Relaxed structures: Fm-3m K2PtCl6(100) on P4/mmm K2PtCl4(001)

1 cell of K2PtCl6(100) on 1 of K2PtCl4(001), with [01-1] along [100]; the film is strained by +2.1% and +2.1% in the plane and −1.7% along its normal. The learned potential PET-MAD placed the film on the substrate, for up to three pairs of terminations. DFT then relaxed up to 6 Å on each side of the interface, with the rest of the substrate held and the rest of the film rigid, and the same atoms of each slab alone.

The interface (44 Cl, 18 K and 9 Pt atoms), relaxed in r2SCAN+rVV10:
71
Lattice="6.9727 0 0 0 6.9727 0 0 0 53.76" pbc="T T F"
K 0.008 3.487 7.355
Cl 1.641 1.631 9.095
Cl 5.329 1.626 9.073
Cl 1.64 5.339 9.099
Cl 5.329 5.336 9.084
Pt 6.971 6.97 9.117
K 3.49 0 11.066
K 6.97 3.489 11.161
Pt 0 0 13.146
Cl 1.636 1.636 13.146
Cl 5.336 1.636 13.146
Cl 1.636 5.336 13.146
Cl 5.336 5.336 13.146
K 3.486 0 15.17
K 0 3.486 15.17
Pt 0 0 17.195
Cl 1.636 1.636 17.195
Cl 5.336 1.636 17.195
Cl 1.636 5.336 17.195
Cl 5.336 5.336 17.195
K 3.486 0 19.219
K 0 3.486 19.219
Pt 0 0 21.244
Cl 1.636 1.636 21.244
Cl 5.336 1.636 21.244
Cl 1.636 5.336 21.244
Cl 5.336 5.336 21.244
K 6.965 3.485 23.27
K 3.478 6.971 23.27
Pt 6.957 6.969 25.245
Cl 1.613 1.625 25.279
Cl 5.328 1.626 25.28
Cl 1.614 5.34 25.281
Cl 5.328 5.339 25.282
K 6.949 3.481 27.41
K 3.466 6.969 27.41
Cl 3.466 3.48 27.458
Cl 1.801 5.13 29.748
Cl 1.805 1.827 29.75
Cl 5.108 1.831 29.763
Pt 3.455 3.481 29.761
Cl 5.104 5.134 29.761
Cl 3.444 3.482 32.097
K 6.936 3.478 32.146
K 3.447 6.963 32.145
Cl 6.938 6.962 32.181
Cl 1.651 1.609 34.504
Cl 5.319 1.678 34.507
Cl 1.58 5.28 34.513
Cl 5.252 5.349 34.511
Pt 6.937 6.966 34.509
Cl 6.936 6.969 36.834
Cl 3.449 3.478 36.933
K 6.936 3.478 36.881
K 3.45 6.966 36.885
Cl 5.067 1.794 39.263
Cl 1.766 1.862 39.261
Pt 3.451 3.48 39.259
Cl 5.138 5.096 39.254
Cl 1.832 5.165 39.257
Cl 3.448 3.483 41.591
K 3.451 6.959 41.579
K 6.938 3.475 41.684
Cl 6.947 6.955 41.72
Cl 1.623 1.638 44.005
Cl 5.297 1.649 44.001
Cl 1.611 5.301 44.023
Cl 5.284 5.315 44.01
Pt 6.941 6.962 44.044
K 3.459 0 45.9
Cl 6.936 0.001 46.396

The strained slab of Fm-3m K2PtCl6(100) alone (24 Cl, 8 K and 4 Pt atoms), relaxed in r2SCAN+rVV10:
36
Lattice="6.9727 0 0 0 6.9727 0 0 0 33.6" pbc="T T F"
Cl 3.434 3.479 7.305
K 6.938 3.48 7.798
Pt 3.444 3.479 9.645
Cl 1.793 1.831 9.691
Cl 5.095 1.829 9.678
Cl 1.794 5.128 9.691
Cl 5.096 5.127 9.678
Cl 3.453 3.479 11.972
K 3.447 6.966 11.996
K 6.931 3.48 12.098
Cl 6.928 6.963 12.1
Cl 1.643 1.61 14.42
Cl 5.31 1.679 14.423
Cl 1.572 5.281 14.43
Cl 5.243 5.349 14.427
Pt 6.929 6.967 14.425
Cl 3.441 3.478 16.85
K 6.928 3.479 16.798
K 3.442 6.966 16.802
Cl 6.928 6.97 16.751
Cl 5.058 1.794 19.18
Cl 1.757 1.863 19.177
Pt 3.442 3.48 19.176
Cl 5.129 5.096 19.171
Cl 1.824 5.165 19.174
Cl 3.44 3.483 21.507
K 3.442 6.96 21.496
K 6.929 3.475 21.601
Cl 6.939 6.955 21.636
Cl 1.615 1.639 23.922
Cl 5.288 1.649 23.918
Cl 1.603 5.302 23.94
Cl 5.276 5.316 23.927
Pt 6.933 6.963 23.961
K 3.451 0 25.817
Cl 6.928 0.001 26.313
